Relaxed structures from a DFT study of O on C's site at the Si core of the basal 30° Shockley partial in SiC (P63mc)

They can include metastable forms and reference structures, such as a clean host or a free molecule. Learned potentials proposed many of the starting structures, and made any amorphous part.

The defect in the dipole's cell (C447OSi448), relaxed in r2SCAN:
896
Lattice="19.1785 -20.1684 -0.681 18.2296 20.1684 0.7312 0 0 12.3107" pbc="T T T"
Si 11.87 0.263 0.048
Si 17.147 0.31 0.034
Si 20.821 -2.198 0.134
C 15.396 -0.332 0.089
C 17.277 -17.96 0.181
Si 20.838 -17.333 0.189
C 20.889 -15.442 0.243
C 20.899 -5.352 0.241
Si 19.107 -4.729 0.229
C 19.055 -2.834 0.159
C 24.436 -2.795 0.183
Si 15.492 -2.222 0.195
Si 26.213 -2.13 0.192
C 15.549 -15.44 0.276
Si 19.114 -14.81 0.251
C 19.141 -12.915 0.285
C 24.502 -12.926 0.311
Si 15.582 -12.296 0.32
Si 20.926 -12.29 0.287
C 15.589 -10.411 0.324
C 20.932 -10.398 0.3
Si 17.367 -9.776 0.299
Si 22.714 -9.761 0.321
C 17.36 -7.883 0.283
C 22.707 -7.859 0.316
Si 15.58 -7.267 0.298
Si 20.919 -7.243 0.282
C 15.562 -5.381 0.272
Si 13.782 -4.761 0.313
Si 24.475 -4.692 0.276
C 13.743 -2.867 0.278
Si 10.251 -2.321 0.339
C 13.803 -12.917 0.368
C 10.253 -10.415 0.433
C 26.288 -10.402 0.382
Si 12.031 -9.789 0.376
Si 28.07 -9.767 0.449
C 12.031 -7.904 0.358
Si 10.252 -7.291 0.421
Si 26.286 -7.208 0.39
C 10.25 -5.419 0.425
C 26.282 -5.296 0.356
C 28.067 -7.854 0.474
Si 8.48 -4.787 0.499
Si 29.896 -4.695 0.539
C 8.488 -2.909 0.537
C 31.673 -5.35 0.593
C 29.942 -2.797 0.596
Si 8.668 0.246 0.593
C 3.221 -2.845 0.665
Si 5 -2.222 0.651
Si 31.759 -2.195 0.681
C 5.076 -0.328 0.748
C 31.893 -0.306 0.822
Si 3.327 0.312 0.774
Si 35.426 0.318 0.829
Si 30.157 0.34 0.89
C 3.428 2.202 0.869
Si 7.052 2.787 0.936
Si 33.746 2.84 0.945
Si 28.613 3.114 0.931
C 8.849 2.114 0.989
C 30.255 2.22 0.985
C 7.091 4.685 0.994
Si 5.304 5.339 0.961
Si 32.008 5.364 1.041
Si 7.112 7.862 1.038
Si 10.698 5.296 1.122
C 10.689 7.211 1.123
Si 12.471 7.853 1.206
Si 28.477 7.872 1.185
C 12.463 9.753 1.216
Si 24.92 10.404 1.237
C 24.926 12.282 1.23
Si 12.472 12.924 1.246
C 25.004 2.263 1.313
C 12.497 4.682 1.26
C 23.175 4.758 1.338
Si 16.075 5.349 1.331
C 16.05 7.245 1.286
C 21.376 7.266 1.318
C 26.665 7.335 1.259
Si 17.824 7.876 1.309
Si 23.143 7.901 1.298
C 17.816 9.765 1.297
C 23.144 9.779 1.275
Si 14.247 10.389 1.263
Si 19.594 10.4 1.298
C 14.253 12.29 1.282
C 19.603 12.292 1.304
Si 17.827 12.915 1.31
Si 23.156 12.91 1.275
C 17.853 14.804 1.339
C 23.174 14.792 1.304
Si 16.082 15.436 1.337
Si 21.41 15.431 1.338
Si 25.086 0.363 1.435
C 14.341 2.188 1.425
C 19.707 2.216 1.433
Si 12.525 2.784 1.355
Si 17.918 2.836 1.431
Si 23.226 2.868 1.377
C 17.863 4.725 1.364
Si 21.396 5.375 1.351
Si 26.563 5.505 1.367
C 16.135 17.331 1.396
Si 17.925 17.962 1.414
C 23.352 -0.29 1.527
Si 19.809 0.321 1.537
C 18.008 19.857 1.49
C 18.061 -0.322 1.577
Si 14.453 0.296 1.602
C 19.934 -17.959 1.714
Si 18.169 -17.33 1.729
C 16.395 -2.849 1.733
C 21.735 -2.818 1.695
Si 18.152 -2.211 1.687
Si 23.507 -2.174 1.688
C 12.664 -0.355 1.696
O 28.14 5.081 1.711
C 18.214 -15.44 1.784
Si 16.443 -14.808 1.809
Si 21.794 -14.815 1.791
C 16.47 -12.916 1.849
C 21.819 -12.916 1.823
Si 18.251 -12.292 1.829
Si 23.607 -12.292 1.847
C 18.259 -10.403 1.836
Si 20.038 -9.768 1.835
C 14.694 -7.884 1.847
C 20.03 -7.871 1.823
Si 18.247 -7.254 1.815
C 18.226 -5.366 1.78
C 23.585 -5.329 1.818
Si 16.442 -4.742 1.792
Si 21.785 -4.714 1.774
C 27.21 -2.713 1.81
Si 12.829 -2.237 1.809
Si 12.925 -12.27 1.916
C 12.927 -10.398 1.909
C 23.61 -10.395 1.866
Si 14.702 -9.774 1.866
Si 25.394 -9.758 1.911
C 25.388 -7.845 1.917
Si 12.912 -7.272 1.884
Si 23.599 -7.226 1.859
C 12.894 -5.385 1.868
Si 11.114 -4.762 1.947
Si 27.193 -4.647 1.9
Si 9.361 -9.78 1.983
C 9.361 -7.904 1.966
Si 7.588 -7.277 2.029
Si 28.965 -7.221 2.031
C 7.598 -5.402 2.049
C 28.976 -5.315 2.046
C 11.068 -2.836 1.953
Si 5.838 -4.75 2.108
Si 7.666 -2.26 2.119
Si 29.051 -2.145 2.133
Si 32.582 -4.723 2.156
C 5.877 -2.857 2.164
C 32.635 -2.827 2.221
Si 2.349 -2.208 2.215
C 7.828 -0.369 2.196
Si 34.433 -2.201 2.26
C 2.422 -0.314 2.291
Si 0.67 0.319 2.311
Si 6.027 0.287 2.276
Si 27.66 0.628 2.311
C 29.275 -0.274 2.434
C 34.524 -0.305 2.357
Si 32.763 0.33 2.388
C 6.127 2.174 2.443
Si 4.346 2.82 2.426
C 32.843 2.225 2.479
Si 31.081 2.852 2.539
C 4.396 4.713 2.483
C 27.672 2.48 2.601
Si 9.782 2.726 2.619
C 9.792 4.645 2.625
C 31.034 4.753 2.568
Si 8.001 5.31 2.557
C 8.008 7.222 2.582
C 29.372 7.323 2.74
Si 9.792 7.85 2.652
C 9.786 9.756 2.678
Si 11.568 10.393 2.745
Si 25.867 2.942 2.811
Si 13.394 5.328 2.801
Si 29.316 5.49 2.838
C 13.374 7.23 2.761
C 24.021 7.292 2.842
Si 15.152 7.865 2.813
Si 25.791 7.929 2.81
C 15.142 9.758 2.809
C 20.482 9.772 2.837
C 25.804 9.792 2.777
Si 16.923 10.394 2.832
Si 22.258 10.405 2.819
C 11.569 12.301 2.77
C 16.931 12.291 2.844
C 22.266 12.293 2.818
Si 15.152 12.915 2.831
Si 20.494 12.916 2.843
C 11.608 2.134 2.897
C 22.358 2.234 2.934
C 15.19 4.712 2.871
C 20.522 4.738 2.903
C 25.745 4.809 2.867
Si 18.74 5.361 2.896
Si 23.998 5.405 2.888
C 18.716 7.255 2.856
Si 20.487 7.886 2.855
C 15.179 14.806 2.86
C 20.517 14.802 2.872
Si 18.749 15.436 2.887
C 18.797 17.329 2.943
C 26.082 -0.209 2.983
Si 22.45 0.339 3.046
C 17.038 2.205 2.979
Si 15.239 2.822 2.953
Si 20.576 2.849 2.958
C 15.405 -0.336 3.133
C 20.702 -0.309 3.094
Si 17.151 0.309 3.091
C 19.053 -2.834 3.24
Si 20.818 -2.197 3.213
C 17.269 -17.955 3.258
Si 20.838 -17.333 3.264
C 15.53 -15.435 3.337
C 20.889 -15.442 3.319
Si 19.114 -14.81 3.326
C 15.563 -5.378 3.347
C 20.897 -5.352 3.32
Si 19.106 -4.729 3.308
C 13.744 -2.87 3.334
C 24.459 -2.772 3.259
Si 15.493 -2.225 3.26
Si 26.251 -2.093 3.275
Si 11.793 0.252 3.297
C 13.801 -12.906 3.439
C 19.142 -12.914 3.362
C 24.5 -12.923 3.388
Si 15.584 -12.291 3.395
Si 20.926 -12.289 3.363
C 15.591 -10.407 3.398
C 20.932 -10.398 3.377
Si 17.368 -9.774 3.376
Si 22.714 -9.762 3.398
C 12.032 -7.894 3.437
C 17.362 -7.881 3.359
C 22.706 -7.86 3.393
Si 15.583 -7.263 3.376
Si 20.919 -7.243 3.36
C 26.285 -5.295 3.431
Si 13.783 -4.762 3.386
Si 24.485 -4.68 3.353
C 10.251 -10.379 3.52
C 26.288 -10.402 3.46
Si 12.035 -9.774 3.457
Si 28.07 -9.766 3.526
Si 10.252 -7.29 3.491
Si 26.286 -7.208 3.466
C 10.247 -5.419 3.495
C 28.067 -7.853 3.551
Si 8.476 -4.792 3.588
Si 29.894 -4.695 3.619
C 8.475 -2.918 3.648
Si 10.23 -2.319 3.6
C 31.672 -5.349 3.671
C 3.221 -2.844 3.737
C 29.936 -2.796 3.682
Si 5.001 -2.221 3.72
Si 31.75 -2.185 3.765
C 5.085 -0.327 3.791
Si 3.331 0.312 3.831
Si 8.596 0.261 3.842
C 31.862 -0.291 3.92
Si 35.424 0.322 3.907
C 3.43 2.202 3.944
Si 30.103 0.357 3.988
Si 7.038 2.803 4.021
Si 33.736 2.844 4.022
Si 5.301 5.344 4.038
C 8.814 2.137 4.085
C 30.205 2.244 4.09
C 7.083 4.695 4.073
Si 31.991 5.375 4.124
Si 7.111 7.862 4.116
C 10.22 -0.509 4.161
Si 28.476 2.944 4.193
Si 10.7 5.296 4.196
C 10.69 7.212 4.199
C 12.503 4.687 4.331
C 28.468 4.816 4.323
C 26.699 7.306 4.33
Si 12.472 7.852 4.284
Si 28.475 7.926 4.283
C 12.464 9.753 4.294
Si 14.247 10.39 4.341
Si 24.919 10.409 4.322
C 24.926 12.287 4.309
Si 12.471 12.924 4.324
C 25.006 2.273 4.381
Si 12.538 2.794 4.427
C 17.861 4.725 4.443
C 23.15 4.757 4.432
Si 16.073 5.347 4.41
Si 21.384 5.375 4.439
Si 26.686 5.426 4.365
C 16.049 7.244 4.365
C 21.372 7.268 4.4
Si 17.823 7.876 4.388
Si 23.139 7.904 4.381
C 17.815 9.765 4.375
C 23.143 9.783 4.357
Si 19.593 10.4 4.377
C 14.252 12.291 4.359
C 19.602 12.293 4.382
Si 17.826 12.915 4.388
Si 23.156 12.912 4.352
C 17.853 14.804 4.417
C 23.174 14.794 4.377
Si 16.082 15.438 4.414
Si 21.41 15.432 4.414
Si 25.119 0.382 4.49
C 14.358 2.189 4.497
C 19.704 2.216 4.512
Si 17.915 2.835 4.51
Si 23.224 2.869 4.451
C 16.134 17.333 4.472
Si 17.924 17.964 4.491
C 23.368 -0.281 4.585
Si 19.799 0.32 4.616
C 18.005 19.859 4.569
C 18.043 -0.321 4.657
Si 14.538 0.295 4.665
C 19.936 -17.96 4.79
Si 18.169 -17.331 4.805
Si 21.787 -4.713 4.85
C 16.384 -2.844 4.812
C 21.738 -2.816 4.769
Si 18.145 -2.21 4.765
Si 23.511 -2.167 4.759
C 12.849 -0.369 4.753
C 18.211 -15.44 4.855
Si 16.439 -14.806 4.883
Si 21.792 -14.811 4.868
C 16.47 -12.914 4.925
C 21.818 -12.913 4.901
Si 18.252 -12.291 4.906
Si 23.606 -12.292 4.925
C 18.259 -10.403 4.914
C 23.61 -10.395 4.944
Si 14.707 -9.779 4.944
Si 20.038 -9.768 4.913
C 14.705 -7.896 4.925
C 20.03 -7.871 4.9
Si 18.246 -7.253 4.893
Si 23.599 -7.226 4.934
C 12.928 -5.422 4.947
C 18.223 -5.365 4.858
C 23.585 -5.33 4.89
Si 16.437 -4.74 4.872
C 27.202 -2.726 4.892
Si 12.875 -2.264 4.883
Si 12.923 -12.273 4.995
C 12.928 -10.397 4.986
Si 25.394 -9.757 4.989
C 9.362 -7.889 5.049
C 25.389 -7.845 4.994
Si 12.93 -7.289 4.964
Si 11.154 -4.841 5.022
Si 27.19 -4.653 4.977
C 11.168 -3.012 5.023
Si 9.36 -9.765 5.068
Si 7.586 -7.275 5.11
Si 28.965 -7.223 5.108
C 7.59 -5.404 5.13
C 28.974 -5.318 5.124
Si 5.828 -4.755 5.187
Si 32.583 -4.723 5.232
C 5.844 -2.869 5.244
Si 7.603 -2.252 5.201
Si 29.026 -2.145 5.214
C 32.638 -2.828 5.295
Si 2.356 -2.208 5.292
Si 34.435 -2.201 5.337
C 7.617 -0.359 5.296
C 2.441 -0.313 5.367
C 34.53 -0.306 5.432
Si 0.677 0.318 5.388
Si 5.931 0.303 5.367
C 29.167 -0.262 5.499
Si 32.776 0.33 5.459
C 6.103 2.188 5.523
Si 4.336 2.832 5.505
C 32.849 2.221 5.558
Si 31.096 2.863 5.622
C 4.39 4.721 5.56
Si 8.003 5.311 5.634
C 27.589 2.368 5.744
Si 9.801 2.739 5.687
C 9.797 4.652 5.702
C 31.123 4.753 5.678
C 8.008 7.223 5.66
Si 9.792 7.849 5.729
Si 29.37 5.426 5.801
C 13.372 7.228 5.84
C 29.375 7.303 5.798
C 9.787 9.756 5.755
Si 11.569 10.393 5.822
C 11.569 12.301 5.848
C 10.246 -0.518 5.901
Si 25.837 2.929 5.898
C 25.806 4.8 5.909
Si 13.392 5.325 5.882
Si 24.037 5.403 5.946
C 18.715 7.255 5.935
C 24.034 7.287 5.914
Si 15.151 7.864 5.891
Si 20.486 7.887 5.935
Si 25.809 7.909 5.876
C 15.142 9.758 5.886
C 20.482 9.772 5.916
C 25.811 9.783 5.85
Si 16.923 10.394 5.91
Si 22.257 10.406 5.899
C 16.931 12.29 5.922
C 22.267 12.294 5.896
Si 15.152 12.915 5.908
Si 20.494 12.917 5.921
C 15.179 14.807 5.937
C 20.518 14.803 5.949
C 25.946 -0.283 6.038
C 11.639 2.152 5.957
C 22.36 2.231 6.011
Si 15.236 2.821 6.034
Si 20.577 2.847 6.036
C 15.188 4.711 5.952
C 20.516 4.736 5.987
Si 18.738 5.36 5.977
Si 18.75 15.437 5.965
C 18.8 17.331 6.02
Si 22.46 0.337 6.114
Si 27.592 0.551 6.12
C 17.036 2.205 6.062
C 15.397 -0.332 6.245
C 20.709 -0.31 6.167
Si 11.87 0.263 6.204
Si 17.147 0.31 6.189
C 17.275 -17.959 6.335
Si 20.839 -17.333 6.342
C 19.054 -2.834 6.314
C 24.434 -2.797 6.338
Si 20.82 -2.198 6.288
Si 26.21 -2.134 6.347
C 15.559 -15.437 6.423
C 20.89 -15.442 6.394
Si 19.117 -14.809 6.401
C 19.142 -12.914 6.439
Si 20.926 -12.289 6.441
C 17.362 -7.881 6.439
Si 20.919 -7.243 6.437
C 15.563 -5.378 6.428
C 20.898 -5.352 6.396
Si 19.106 -4.729 6.384
Si 24.475 -4.693 6.431
C 13.743 -2.866 6.434
Si 15.493 -2.222 6.351
C 13.808 -12.906 6.517
C 24.502 -12.926 6.466
Si 15.586 -12.29 6.475
C 15.593 -10.406 6.479
C 20.932 -10.397 6.455
C 26.288 -10.402 6.537
Si 12.036 -9.778 6.537
Si 17.369 -9.773 6.455
Si 22.714 -9.761 6.476
C 12.032 -7.896 6.515
C 22.707 -7.859 6.47
Si 15.582 -7.264 6.455
Si 26.285 -7.209 6.544
C 26.282 -5.296 6.51
Si 13.782 -4.76 6.47
Si 10.251 -2.32 6.495
C 10.255 -10.391 6.595
Si 28.07 -9.767 6.604
C 28.067 -7.854 6.629
Si 10.252 -7.29 6.581
C 10.249 -5.417 6.582
C 31.674 -5.351 6.748
Si 8.48 -4.786 6.656
Si 29.896 -4.698 6.693
C 8.488 -2.908 6.693
Si 8.669 0.246 6.748
C 3.221 -2.845 6.82
C 29.943 -2.801 6.75
Si 5 -2.222 6.806
Si 31.756 -2.192 6.837
C 5.076 -0.328 6.903
Si 3.328 0.312 6.929
C 31.884 -0.298 6.98
Si 30.145 0.342 7.049
Si 35.425 0.319 6.984
C 3.428 2.202 7.023
C 8.849 2.114 7.144
Si 7.052 2.787 7.091
Si 33.744 2.843 7.1
C 7.091 4.685 7.149
Si 5.304 5.339 7.115
C 30.204 2.241 7.16
Si 32.026 5.372 7.207
Si 7.112 7.862 7.193
Si 28.48 2.967 7.268
C 28.488 4.823 7.321
Si 10.698 5.296 7.277
C 10.689 7.211 7.279
Si 28.486 7.906 7.348
C 12.497 4.682 7.415
Si 26.709 5.419 7.419
C 16.049 7.245 7.443
C 26.706 7.297 7.404
Si 12.471 7.853 7.362
C 12.463 9.753 7.371
C 23.146 9.778 7.433
Si 14.247 10.389 7.418
Si 24.923 10.4 7.397
C 14.253 12.29 7.437
C 24.927 12.281 7.387
Si 12.472 12.923 7.401
Si 23.157 12.91 7.432
C 24.996 2.253 7.469
Si 12.525 2.784 7.511
Si 23.222 2.865 7.533
C 17.862 4.725 7.523
C 23.175 4.754 7.497
Si 16.074 5.348 7.489
Si 21.398 5.373 7.512
C 21.379 7.265 7.475
Si 17.824 7.876 7.466
Si 23.148 7.898 7.454
C 17.815 9.765 7.453
Si 19.593 10.4 7.455
C 19.602 12.293 7.46
Si 17.826 12.915 7.466
C 17.853 14.804 7.494
C 23.174 14.792 7.46
Si 16.081 15.438 7.491
Si 21.41 15.431 7.494
C 16.134 17.333 7.549
Si 25.074 0.353 7.587
C 14.341 2.188 7.581
C 19.707 2.215 7.59
Si 17.918 2.836 7.588
Si 17.924 17.963 7.568
C 18.006 19.858 7.645
C 18.061 -0.323 7.732
C 23.343 -0.296 7.681
Si 19.809 0.32 7.693
C 21.731 -2.821 7.85
Si 18.152 -2.212 7.842
Si 23.503 -2.18 7.843
Si 14.454 0.296 7.758
C 19.939 -17.961 7.866
Si 18.176 -17.331 7.881
C 18.228 -15.442 7.932
Si 21.793 -14.815 7.945
C 18.226 -5.366 7.936
Si 16.442 -4.742 7.949
Si 21.783 -4.717 7.929
C 16.395 -2.849 7.889
C 12.664 -0.354 7.852
Si 16.464 -14.809 7.958
C 16.474 -12.915 8.003
C 21.819 -12.916 7.978
Si 18.253 -12.291 7.984
Si 23.606 -12.293 8.002
C 18.26 -10.403 7.992
C 23.61 -10.395 8.021
Si 14.701 -9.776 8.022
Si 20.039 -9.768 7.991
C 14.694 -7.886 8.002
C 20.031 -7.871 7.978
Si 12.912 -7.273 8.043
Si 18.248 -7.254 7.971
Si 23.598 -7.228 8.014
C 12.894 -5.385 8.026
C 23.583 -5.333 7.972
C 27.209 -2.719 7.966
Si 12.829 -2.237 7.965
Si 12.925 -12.282 8.071
C 12.927 -10.404 8.064
Si 9.366 -9.789 8.148
Si 25.394 -9.758 8.066
C 9.363 -7.909 8.128
C 25.388 -7.846 8.072
Si 11.114 -4.763 8.103
Si 27.192 -4.652 8.055
C 11.068 -2.836 8.109
Si 7.59 -7.279 8.185
Si 28.966 -7.223 8.186
C 7.599 -5.403 8.205
C 28.976 -5.317 8.202
Si 5.839 -4.751 8.264
Si 32.582 -4.723 8.31
C 5.878 -2.857 8.32
Si 7.667 -2.26 8.274
Si 29.055 -2.16 8.29
C 32.635 -2.827 8.375
Si 2.35 -2.209 8.369
Si 34.435 -2.203 8.415
C 7.828 -0.369 8.351
C 2.424 -0.315 8.445
Si 6.027 0.287 8.432
C 34.527 -0.309 8.512
Si 0.672 0.317 8.465
Si 32.768 0.326 8.545
Si 27.638 0.54 8.479
C 29.279 -0.295 8.595
C 6.127 2.174 8.598
C 32.853 2.215 8.633
Si 4.346 2.82 8.581
C 4.395 4.713 8.638
Si 31.101 2.858 8.698
C 31.137 4.745 8.744
Si 8.001 5.31 8.713
C 8.007 7.222 8.738
C 27.616 2.355 8.818
Si 9.782 2.726 8.775
C 9.791 4.645 8.78
Si 29.381 5.414 8.83
Si 9.792 7.85 8.807
C 9.786 9.756 8.833
C 13.373 7.23 8.917
C 29.38 7.288 8.871
Si 25.816 7.9 8.95
C 25.813 9.774 8.927
Si 11.568 10.393 8.9
C 11.569 12.3 8.925
Si 25.854 2.915 8.978
C 15.189 4.712 9.027
C 25.826 4.789 8.978
Si 13.394 5.328 8.957
Si 24.055 5.396 9.016
C 18.718 7.255 9.012
C 24.04 7.281 8.99
Si 15.152 7.865 8.969
Si 20.489 7.885 9.01
C 15.142 9.758 8.964
C 20.482 9.771 8.992
Si 16.923 10.394 8.988
Si 22.258 10.403 8.974
C 16.931 12.291 9
C 22.266 12.291 8.973
Si 15.152 12.914 8.986
Si 20.494 12.915 8.999
C 15.179 14.806 9.015
C 20.517 14.801 9.027
Si 18.75 15.435 9.042
C 26.057 -0.246 9.139
C 11.608 2.134 9.053
C 17.038 2.204 9.135
C 22.358 2.232 9.092
Si 15.239 2.822 9.109
Si 20.578 2.847 9.115
C 20.528 4.736 9.063
Si 18.744 5.36 9.054
C 18.798 17.328 9.097
Si 17.151 0.308 9.247
Si 22.449 0.336 9.204
C 15.405 -0.337 9.289
C 20.702 -0.311 9.25
C 17.286 -17.963 9.409
Si 20.84 -17.334 9.419
C 19.052 -2.834 9.395
C 24.45 -2.785 9.415
Si 15.493 -2.225 9.415
Si 20.817 -2.199 9.369
Si 26.238 -2.116 9.431
C 15.584 -15.441 9.487
C 20.891 -15.443 9.475
Si 19.117 -14.811 9.483
C 19.142 -12.915 9.518
C 24.499 -12.923 9.543
Si 20.926 -12.29 9.519
C 20.932 -10.398 9.532
Si 17.368 -9.775 9.533
C 17.361 -7.882 9.515
C 22.706 -7.861 9.549
Si 15.581 -7.268 9.533
Si 20.919 -7.244 9.516
C 15.563 -5.382 9.504
C 20.897 -5.353 9.476
Si 13.783 -4.763 9.542
Si 19.106 -4.73 9.463
Si 24.481 -4.688 9.508
C 13.744 -2.871 9.49
Si 11.793 0.252 9.452
C 13.808 -12.915 9.593
Si 15.584 -12.293 9.552
C 15.591 -10.41 9.554
C 26.288 -10.402 9.615
Si 12.033 -9.793 9.614
Si 22.714 -9.762 9.554
C 12.031 -7.906 9.593
Si 10.253 -7.294 9.648
Si 26.286 -7.209 9.621
C 26.284 -5.297 9.586
C 10.259 -10.424 9.681
Si 28.07 -9.767 9.682
C 28.067 -7.854 9.707
C 10.248 -5.422 9.652
Si 8.478 -4.794 9.744
C 31.673 -5.351 9.826
Si 29.895 -4.699 9.776
C 8.476 -2.92 9.803
C 29.938 -2.803 9.841
Si 10.23 -2.319 9.755
C 3.222 -2.845 9.892
Si 5.001 -2.222 9.875
Si 31.752 -2.19 9.921
C 5.085 -0.328 9.946
Si 3.332 0.311 9.987
Si 8.595 0.261 9.997
C 31.868 -0.298 10.075
Si 30.11 0.349 10.145
Si 35.432 0.316 10.061
C 3.431 2.201 10.099
C 8.813 2.137 10.241
C 30.215 2.237 10.241
Si 7.037 2.802 10.176
Si 33.76 2.839 10.17
C 7.082 4.695 10.228
Si 5.3 5.344 10.194
C 10.22 -0.509 10.317
Si 28.473 2.913 10.327
C 28.484 4.779 10.321
Si 32.057 5.367 10.262
Si 7.111 7.861 10.271
Si 10.699 5.296 10.352
C 10.689 7.211 10.355
Si 12.471 7.852 10.439
Si 28.492 7.855 10.44
C 12.464 9.753 10.449
C 25.004 2.27 10.549
C 12.502 4.687 10.487
Si 26.732 5.411 10.491
C 16.049 7.244 10.52
C 26.704 7.287 10.484
Si 17.824 7.875 10.543
Si 23.148 7.897 10.527
C 17.815 9.765 10.53
C 23.146 9.777 10.508
Si 14.247 10.389 10.496
Si 19.593 10.399 10.532
Si 24.922 10.403 10.468
C 14.253 12.29 10.515
C 19.602 12.292 10.537
C 24.927 12.283 10.461
Si 12.472 12.923 10.479
Si 17.827 12.914 10.543
Si 23.157 12.91 10.506
C 23.174 14.792 10.532
Si 12.537 2.794 10.582
Si 23.229 2.866 10.609
C 17.862 4.724 10.598
C 23.195 4.755 10.577
Si 16.074 5.347 10.565
Si 21.408 5.374 10.589
C 21.381 7.265 10.552
C 17.854 14.803 10.572
Si 16.083 15.436 10.569
Si 21.41 15.431 10.569
C 16.137 17.329 10.626
Si 17.926 17.961 10.646
C 23.368 -0.285 10.742
Si 25.121 0.374 10.653
C 14.358 2.189 10.653
C 19.704 2.215 10.668
Si 17.915 2.834 10.665
C 18.011 19.855 10.723
C 18.043 -0.321 10.813
Si 14.538 0.295 10.82
Si 19.799 0.319 10.773
C 19.939 -17.962 10.946
C 21.737 -2.818 10.925
Si 18.145 -2.21 10.921
Si 23.51 -2.171 10.916
C 12.849 -0.37 10.908
Si 18.173 -17.333 10.961
C 18.219 -15.443 11.018
Si 16.448 -14.811 11.043
Si 21.791 -14.811 11.025
Si 18.246 -7.255 11.049
C 18.223 -5.365 11.014
C 23.584 -5.332 11.047
Si 16.437 -4.741 11.027
Si 21.786 -4.715 11.006
C 16.385 -2.845 10.968
C 27.2 -2.729 11.047
Si 12.875 -2.265 11.039
C 16.47 -12.917 11.082
C 21.818 -12.914 11.057
Si 18.251 -12.293 11.062
Si 23.606 -12.293 11.081
C 12.915 -10.433 11.143
C 18.258 -10.404 11.07
C 23.61 -10.395 11.1
Si 14.698 -9.796 11.099
Si 20.038 -9.769 11.069
Si 25.394 -9.758 11.144
C 14.7 -7.907 11.08
C 20.029 -7.872 11.056
Si 12.928 -7.295 11.118
Si 23.599 -7.228 11.09
C 12.927 -5.426 11.102
Si 27.19 -4.655 11.133
Si 12.902 -12.327 11.153
Si 9.365 -9.783 11.217
C 9.364 -7.9 11.202
C 25.389 -7.845 11.15
Si 11.155 -4.842 11.177
C 11.169 -3.012 11.178
Si 7.588 -7.281 11.262
Si 28.965 -7.224 11.264
C 7.591 -5.408 11.285
C 28.974 -5.32 11.281
Si 5.829 -4.757 11.342
Si 32.584 -4.726 11.387
C 5.845 -2.871 11.399
Si 7.604 -2.253 11.356
Si 2.357 -2.209 11.447
Si 29.025 -2.144 11.37
C 32.642 -2.832 11.45
Si 34.44 -2.207 11.491
C 7.617 -0.359 11.452
C 2.442 -0.314 11.522
Si 0.679 0.316 11.543
Si 5.931 0.302 11.523
C 34.541 -0.317 11.585
Si 32.791 0.317 11.611
C 29.168 -0.259 11.657
C 6.103 2.188 11.678
C 32.886 2.198 11.702
Si 4.335 2.832 11.661
C 4.389 4.721 11.717
Si 9.8 2.739 11.842
Si 31.15 2.841 11.761
C 31.226 4.719 11.781
Si 8.003 5.311 11.79
C 8.008 7.223 11.816
C 27.593 2.371 11.876
C 9.797 4.652 11.857
Si 29.434 5.184 11.852
Si 9.792 7.849 11.885
C 9.786 9.756 11.911
Si 13.392 5.325 12.037
C 13.372 7.228 11.995
C 29.357 7.16 11.979
Si 15.151 7.864 12.046
Si 25.803 7.918 12.018
C 15.142 9.758 12.042
C 25.809 9.785 11.999
Si 11.569 10.393 11.978
C 11.569 12.3 12.003
C 22.267 12.293 12.05
C 10.246 -0.518 12.056
C 11.639 2.152 12.112
Si 25.853 2.93 12.061
C 15.188 4.711 12.107
C 20.526 4.736 12.134
C 25.874 4.807 12.094
Si 18.743 5.36 12.128
Si 24.06 5.404 12.102
C 18.718 7.255 12.088
C 24.035 7.286 12.068
Si 20.489 7.885 12.087
C 20.483 9.771 12.069
Si 16.923 10.393 12.065
Si 22.258 10.405 12.05
C 16.931 12.29 12.077
Si 15.153 12.914 12.063
Si 20.495 12.916 12.076
C 15.18 14.805 12.092
C 20.519 14.802 12.104
Si 18.751 15.436 12.12
C 25.957 -0.28 12.198
C 17.035 2.205 12.217
C 22.362 2.233 12.168
Si 15.236 2.821 12.189
Si 20.579 2.847 12.19
C 18.801 17.33 12.176
C 20.712 -0.31 12.323
Si 22.463 0.338 12.271
Si 27.599 0.571 12.282
